Relaxed structures: Ti3AsN

One point defect at a time was put into Ti3AsN: As vacancy; N-on-As antisite. The perfect cell has 30 atoms. Its lattice was held, and the atoms relaxed.

Ti3AsN (Cmcm), relaxed in r2SCAN (VASP):
{"group": "Cmcm", "cell": {"a": 3.251, "b": 10.324, "c": 7.927}, "sites": [["As", "4c", 0, 0.2552, 0.75], ["N", "4a", 0, 0, 0], ["Ti", "4c", 0, 0.0532, 0.25], ["Ti", "8f", 0, 0.3704, 0.0521]]}

Ti3AsN (Cmcm), relaxed in PBEsol (Quantum ESPRESSO):
{"group": "Cmcm", "cell": {"a": 3.222, "b": 10.197, "c": 7.883}, "sites": [["As", "4c", 0, 0.2537, 0.75], ["N", "4a", 0, 0, 0], ["Ti", "4c", 0, 0.0532, 0.25], ["Ti", "8f", 0, 0.3712, 0.0508]]}

A neutral As vacancy in Ti3AsN (Cmcm), 30-atom cell, relaxed in r2SCAN (VASP):
{"group": "Amm2", "cell": {"a": 7.927, "b": 9.753, "c": 10.324}, "sites": [["As", "2b", 0.5, 0, 0.5848], ["As", "4d", 0, 0.1781, 0.579], ["As", "4e", 0.5, 0.1635, 0.0893], ["N", "4c", 0.2471, 0, 0.3351], ["N", "8f", 0.2503, 0.1692, 0.8309], ["Ti", "2a", 0, 0, 0.3965], ["Ti", "2b", 0.5, 0, 0.2854], ["Ti", "4c", 0.194, 0, 0.7036], ["Ti", "4c", 0.3096, 0, 0.9548], ["Ti", "4d", 0, 0.1571, 0.8878], ["Ti", "4e", 0.5, 0.1687, 0.7748], ["Ti", "8f", 0.1951, 0.1606, 0.2069], ["Ti", "8f", 0.3016, 0.1703, 0.4634]]}

A neutral As vacancy in Ti3AsN (Cmcm), 30-atom cell, relaxed in PBEsol (Quantum ESPRESSO):
{"group": "Amm2", "cell": {"a": 7.883, "b": 9.667, "c": 10.197}, "sites": [["As", "2b", 0.5, 0, 0.5835], ["As", "4d", 0, 0.1775, 0.5806], ["As", "4e", 0.5, 0.1638, 0.0881], ["N", "4c", 0.2468, 0, 0.3348], ["N", "8f", 0.2502, 0.1689, 0.8309], ["Ti", "2a", 0, 0, 0.3968], ["Ti", "2b", 0.5, 0, 0.2856], ["Ti", "4c", 0.1951, 0, 0.7041], ["Ti", "4c", 0.308, 0, 0.9542], ["Ti", "4d", 0, 0.1593, 0.8865], ["Ti", "4e", 0.5, 0.1685, 0.7758], ["Ti", "8f", 0.1972, 0.1619, 0.2075], ["Ti", "8f", 0.3, 0.1701, 0.4632]]}

A neutral N-on-As antisite in Ti3AsN (Cmcm), 30-atom cell, relaxed in r2SCAN (VASP):
{"group": "Amm2", "cell": {"a": 7.927, "b": 9.753, "c": 10.324}, "sites": [["As", "2b", 0.5, 0, 0.5887], ["As", "4d", 0, 0.1693, 0.5802], ["As", "4e", 0.5, 0.165, 0.0883], ["N", "2a", 0, 0, 0.0328], ["N", "4c", 0.2459, 0, 0.3327], ["N", "8f", 0.247, 0.1678, 0.8339], ["Ti", "2a", 0, 0, 0.3946], ["Ti", "2b", 0.5, 0, 0.2832], ["Ti", "4c", 0.1976, 0, 0.7046], ["Ti", "4c", 0.292, 0, 0.9659], ["Ti", "4d", 0, 0.1554, 0.9002], ["Ti", "4e", 0.5, 0.1675, 0.7818], ["Ti", "8f", 0.1887, 0.1595, 0.2019], ["Ti", "8f", 0.3011, 0.1679, 0.4625]]}

A neutral N-on-As antisite in Ti3AsN (Cmcm), 30-atom cell, relaxed in PBEsol (Quantum ESPRESSO):
{"group": "Amm2", "cell": {"a": 7.883, "b": 9.667, "c": 10.197}, "sites": [["As", "2b", 0.5, 0, 0.5872], ["As", "4d", 0, 0.1685, 0.5819], ["As", "4e", 0.5, 0.1648, 0.0864], ["N", "2a", 0, 0, 0.037], ["N", "4c", 0.2457, 0, 0.3324], ["N", "8f", 0.2466, 0.1682, 0.8334], ["Ti", "2a", 0, 0, 0.3956], ["Ti", "2b", 0.5, 0, 0.2832], ["Ti", "4c", 0.1991, 0, 0.7054], ["Ti", "4c", 0.2896, 0, 0.9648], ["Ti", "4d", 0, 0.156, 0.9012], ["Ti", "4e", 0.5, 0.1677, 0.7819], ["Ti", "8f", 0.1894, 0.1598, 0.2023], ["Ti", "8f", 0.2998, 0.1676, 0.4615]]}
